Relaxed structures: amorphous Co58B28W9Ta5

A learned potential made each cell by melting and quenching, and DFT then relaxed it at 0 K.

A cell of the glass, with its volume free (B28Co57Ta5W9), relaxed in r2SCAN:
99
Lattice="9.971 0 0 0 9.971 0 0 0 9.971" pbc="T T T"
B 2.873 0.929 0.14
Co 8.824 9.39 0.381
B 9.387 5.409 0.57
Ta 6.385 5.843 0.631
Co 2.931 8.876 0.661
Co 9.797 1.623 1.002
B 0.768 8.911 1.135
W 1.587 5.521 1.155
Co 2.457 2.603 1.256
Co 7.332 3.173 1.318
Co 9.799 7.231 1.347
Co 3.817 6.669 1.495
W 5.202 8.505 1.64
Ta 7.016 0.575 1.748
Co 7.592 7.847 1.701
B 3.805 0.667 1.751
Co 9.732 3.904 1.936
Co 1.701 0.435 2.036
Co 5.049 2.208 2.105
W 4.011 4.435 2.074
Co 8.193 5.662 2.325
Co 1.764 7.819 2.589
B 0.93 2.246 2.709
B 3.244 9.325 2.848
Ta 9.456 9.479 2.99
Co 8.791 1.886 3.102
Co 6.185 4.358 3.164
B 2.51 5.984 3.233
Co 6.011 6.661 3.225
B 8.177 3.833 3.332
Co 1.857 3.967 3.326
B 6.834 8.8 3.275
Co 5.071 0.016 3.602
Co 0.313 5.987 3.602
W 3.086 1.718 3.76
Co 6.648 2.15 3.835
B 9.938 3.482 3.843
Co 3.793 7.626 3.83
B 4.741 3.225 4.069
Co 8.24 7.691 4.243
B 0.392 7.823 4.333
Co 1.829 9.43 4.359
Co 3.812 5.198 4.596
Co 7.83 5.456 4.638
Co 7.465 0.166 4.786
Co 0.629 1.646 4.753
W 5.865 8.16 5.226
Co 8.578 3.135 5.267
Co 1.911 7.051 5.422
Co 5.082 1.355 5.502
Co 6.199 3.691 5.57
Co 9.695 9.304 5.64
Ta 1.01 4.607 5.655
B 3.937 6.927 5.831
Co 3.708 9.037 5.825
B 8.871 1.174 6.016
B 7.115 1.777 6.049
Co 3.735 3.272 5.957
Co 5.699 5.862 5.961
B 7.894 8.628 6.118
Co 2.629 1.194 6.165
Co 9.433 6.843 6.168
B 1.679 9.274 6.34
B 0.106 2.529 6.495
W 8.068 4.981 6.961
Co 3.249 5.431 7.119
B 2.764 7.489 7.177
Co 7.133 7.286 7.302
Co 0.543 0.798 7.353
Ta 5.922 9.893 7.436
Co 1.795 3.09 7.504
Co 8.39 2.362 7.633
Co 5.894 2.584 7.588
B 9.861 3.763 7.728
Co 4.805 7.467 7.698
Co 0.833 8.166 7.806
B 4.285 3.846 7.874
Co 8.51 9.401 7.91
Co 5.874 5.062 8.242
W 3.04 9.531 8.185
Co 3.735 1.929 8.274
W 0.87 5.685 8.275
B 9.244 0.997 9.074
W 8.687 7.168 9.146
B 6.933 3.209 9.182
Co 8.395 4.478 9.199
Co 2.903 6.861 9.187
Co 7.163 1.112 9.324
B 1.871 2.061 9.274
Co 2.864 4.211 9.309
B 4.598 8.503 9.413
Co 6.628 8.56 9.49
Co 1.054 0.086 9.568
B 8.589 2.57 9.706
Co 0.594 3.595 9.707
B 4.295 5.433 9.816
B 1.183 7.744 9.815
Co 5.07 3.292 9.91
Co 4.875 0.542 9.962

A cell of the glass, with its volume free (B28Co59Ta5W9), relaxed in r2SCAN:
101
Lattice="10.0462 0 0 0 10.0462 0 0 0 10.0462" pbc="T T T"
Co 1.08 2.801 0.148
Co 0.488 9.035 0.24
W 5.206 5.127 0.286
Co 2.638 7.864 0.361
W 2.502 0.753 0.656
B 5.018 7.498 0.709
Co 3.33 3.366 0.77
B 7.78 5.553 0.788
B 1.589 4.491 1.125
Ta 0.372 6.507 1.093
W 9.315 3.896 1.434
W 7.329 1.886 1.454
Co 6.286 9.128 1.474
Co 9.946 1.118 1.606
B 5.183 3.004 1.616
Co 4.757 0.938 1.66
Co 8.629 8.029 1.67
Co 6.686 4.253 1.937
Co 3.885 6.411 2.028
Co 6.464 6.711 2.11
Co 3.842 8.787 2.133
B 8.153 9.912 2.067
B 2.142 7.333 2.292
Co 1.299 9.057 2.313
B 3.75 2.469 2.608
Co 1.713 2.93 2.569
Co 8.477 5.74 2.848
Co 1.883 5.435 2.921
B 6.719 0.441 3.088
Co 4.438 4.369 3.137
Co 2.815 0.662 3.181
B 9.669 2.43 3.203
B 9.428 9.251 3.178
Co 5.712 2.189 3.478
Co 7.866 3.226 3.69
Co 7.393 8.584 3.658
Co 8.586 0.869 3.788
Co 5.113 9.684 3.937
Ta 0.043 7.131 3.975
Co 0.022 4.203 4.141
Co 6.638 5.12 4.14
W 5.182 7.064 4.09
Co 2.697 7.685 4.168
B 2.042 4.057 4.355
B 3.299 5.596 4.38
Co 1.044 1.803 4.494
Co 0.86 9.614 4.53
Co 3.413 2.637 4.663
B 7.786 6.939 4.794
B 4.86 1.358 5.02
B 4.806 5.003 5.119
B 8.501 5.266 5.066
Co 1.543 5.705 5.418
Co 3.021 0.219 5.464
Co 6.795 0.92 5.524
B 4.085 8.523 5.455
Co 5.87 3.36 5.577
W 8.926 2.453 5.789
Ta 8.727 9.208 5.752
Co 6.251 8.443 5.892
B 5.036 9.991 6.021
Co 1.301 3.327 6.187
B 9.804 4.667 6.185
Ta 1.517 8.176 6.433
B 2.603 1.888 6.471
W 6.493 6.087 6.46
W 3.793 6.542 6.513
Co 9.341 6.641 6.53
Co 3.486 4.048 6.736
Co 0.865 0.872 6.797
Co 4.565 1.713 6.956
Co 8.026 4.45 7.205
Co 4.074 8.941 7.396
Co 6.882 2.456 7.493
Co 8.603 0.977 7.709
Co 1.287 5.157 7.683
Co 5.506 4.36 7.915
Co 7.654 7.748 7.904
Co 9.686 8.947 8.009
Co 9.849 3.263 8.224
Ta 6.287 9.854 8.152
Co 2.622 2.259 8.428
B 2.975 7.484 8.432
B 3.819 0.63 8.57
Co 5.077 7.041 8.628
Co 2.132 9.482 8.581
B 6.882 5.697 8.749
Co 0.952 7.127 8.762
B 3.751 3.957 8.854
Co 0.428 0.937 9.097
Co 8.965 5.696 9.085
B 7.361 1.573 9.291
W 5.182 2.183 9.481
Co 7.463 3.706 9.538
B 0.676 4.765 9.643
B 9.048 7.771 9.567
Co 2.674 5.537 9.691
Co 4.483 9.287 9.832
B 9.013 2.076 9.949
Co 7.058 7.328 10.014
Co 8.259 9.818 9.987

A cell of the glass, with its volume free (B28Co57Ta5W9), relaxed in r2SCAN:
99
Lattice="9.9548 0 0 0 9.9548 0 0 0 9.9548" pbc="T T T"
B 8.32 8.504 0.047
Co 5.054 5.631 0.095
B 3.674 7.19 0.126
B 3.728 1.296 0.598
B 7.465 1.506 0.587
Co 7.529 5.109 0.599
Co 1.292 4.055 0.669
B 6.619 8.829 0.709
Co 0.261 8.355 0.94
Co 6.325 3.059 1.047
Co 8.94 3.094 0.999
Co 1.674 1.594 1.064
Co 2.799 9.098 1.092
W 3.78 3.79 1.247
Co 5.62 0.607 1.315
Co 2.127 6.388 1.368
Co 5.115 7.793 1.392
Co 7.642 7.277 1.644
Co 8.262 9.758 1.582
B 4.025 6.138 1.854
B 9.747 1.195 1.967
Ta 9.61 5.719 1.963
B 0.413 2.939 2.191
B 7.778 4.06 2.308
W 5.957 5.256 2.449
B 1.201 7.661 2.649
B 4.652 9.255 2.661
W 7.617 1.865 2.948
Ta 3.368 1.308 2.974
Co 1.994 3.675 3.005
Co 1.197 9.634 2.969
Co 6.704 8.98 3.06
Co 5.238 2.995 3.204
Co 3.186 7.795 3.155
B 9.124 0.213 3.425
B 5.648 0.804 3.41
Co 9.251 8.031 3.461
Co 9.326 4 3.705
Co 5.455 7.175 3.665
Co 0.674 1.812 3.782
Co 1.25 6.001 3.829
B 7.226 3.919 3.983
Ta 3.523 5.276 4.055
Co 7.728 6.225 4.196
Co 7.277 0.116 4.944
W 4.594 9.4 4.889
Co 5.768 4.827 5.045
Co 3.323 2.863 5.119
B 6.533 7.954 5.101
W 1.683 8.141 5.087
Co 2.34 0.576 5.223
Co 8.644 2.126 5.243
Co 9.806 9.843 5.231
Ta 5.8 2.189 5.343
Co 9.711 6.189 5.509
Ta 1.03 3.936 5.618
Co 4.408 7.044 5.699
B 0.654 1.608 5.779
Co 8.356 8.031 5.931
W 8.157 4.272 6.093
Co 2.19 6.316 6.607
Co 6.598 6.451 6.644
Co 3.948 4.834 6.74
B 8.267 9.855 6.717
Co 4.16 0.921 6.869
B 0.357 7.489 7.017
Co 3.33 8.732 7.032
Co 2.043 2.096 7.106
W 6.048 9.009 7.094
Co 7.069 1.413 7.151
B 4.067 2.884 7.263
Co 6.036 3.777 7.318
Co 1.201 9.657 7.285
Co 9.479 1.374 7.395
B 8.648 6.707 7.392
B 1.995 4.131 7.703
Co 0.372 5.504 7.858
Co 4.387 6.96 8.104
Co 9.172 8.805 8.217
Co 7.841 5.108 8.293
B 5.818 5.533 8.253
Co 0.302 3.218 8.576
B 4.448 4.091 8.718
B 1.157 1.376 8.828
Co 2.909 0.437 8.896
Co 7.806 2.704 8.875
W 1.8 7.704 8.857
W 5.304 1.872 8.99
Co 2.777 5.324 9.093
Co 6.69 7.367 9.147
Co 7.185 0.04 9.196
Co 2.827 2.823 9.17
B 6.226 4.068 9.294
Co 4.787 9.096 9.287
Co 9.059 6.741 9.497
B 9.408 4.711 9.666
B 1.174 9.721 9.661
Co 9.449 0.895 9.849
B 0.864 5.874 9.859

A cell of the glass, with its volume free (B28Co59Ta5W9), relaxed in r2SCAN:
101
Lattice="10.0611 0 0 0 10.0611 0 0 0 10.0611" pbc="T T T"
Co 5.588 5.676 0.006
Co 9.655 9.496 0.139
Co 0.279 7.111 0.223
W 8.085 1.597 0.312
Co 2.017 5.415 0.382
B 8.927 3.791 0.472
Co 1.576 1.014 0.582
Co 6.178 0.213 0.705
Ta 5.283 2.886 0.67
Co 8.178 5.735 0.677
B 3.674 4.605 0.997
Ta 7.751 8.178 0.975
B 3.31 1.686 1.313
Co 2.091 3.233 1.585
B 5.442 6.749 1.697
Co 3.122 7.302 1.66
Co 3.295 9.669 1.669
Co 9.918 2.086 1.825
Co 0.081 4.686 1.799
B 4.752 0.924 1.951
B 1.244 6.451 1.963
Co 7.651 3.745 2.059
Co 5.226 4.822 2.246
Ta 0.882 8.993 2.267
Co 8.261 0.289 2.38
W 5.551 8.769 2.585
Co 9.475 6.878 2.67
Co 6.371 1.677 2.867
Co 2.583 5.035 2.878
Co 2.146 1.312 3.047
Co 4.147 2.691 3.048
Co 7.013 6.173 2.995
B 3.282 8.528 3.452
Co 0.671 3.269 3.637
Co 4.375 6.743 3.588
Co 7.716 8.384 3.585
Co 1.817 7.13 3.829
Co 4.195 0.228 3.85
Co 0.174 0.71 3.882
Co 8.464 2.265 3.918
B 4.291 4.795 3.914
Co 8.874 4.81 4.006
Ta 6.425 3.866 4.352
B 8.518 10.007 4.437
B 8.433 6.811 4.47
Co 6.524 0.108 4.605
B 0.097 6.407 4.623
B 3.211 1.625 4.825
Co 9.909 8.396 4.876
B 3.002 5.771 5
Co 3.325 3.638 5.1
W 2.049 9.566 5.225
Co 5.153 1.918 5.264
Co 1.097 4.782 5.308
B 7.115 5.965 5.292
Co 1.464 2.126 5.542
W 5.022 8.177 5.474
Co 4.947 5.566 5.717
B 4.184 0.189 5.843
Co 9.233 3.46 5.909
Co 7.427 1.843 6.046
Co 1.43 7.031 6.176
W 9.557 0.77 6.271
Ta 7.765 8.625 6.255
B 4.874 3.669 6.36
Co 9.044 6.145 6.364
B 3.398 6.857 6.471
Co 7.233 4.377 6.902
Co 5.788 0.166 6.993
B 5.917 2.514 7.085
Co 6.647 6.683 7.11
B 1.538 0.84 7.19
W 2.917 4.715 7.25
W 3.524 1.87 7.284
B 0.781 5.257 7.376
Co 0.911 3.205 7.541
W 3.361 8.98 7.579
W 0.498 8.848 7.828
B 5.751 8.385 7.876
Co 8.545 2.563 8.032
B 0.12 6.651 8.134
Co 4.522 6.684 8.103
Co 5.143 3.98 8.296
Co 7.968 0 8.371
Co 2.069 6.774 8.392
Co 9.251 4.936 8.65
Co 8.449 7.462 8.624
Co 0.167 1.151 8.737
B 7.233 5.636 8.721
B 2.141 0.484 8.764
Co 6.19 1.694 8.781
B 5.542 9.851 8.911
B 6.46 7.187 9.088
B 3.73 5.186 9.329
Co 3.002 3.165 9.446
Co 7.236 3.831 9.516
Co 3.929 0.718 9.674
Co 0.595 3.213 9.83
B 3.403 7.021 9.768
Co 2.123 8.744 9.902
Co 5.032 8.19 10.037
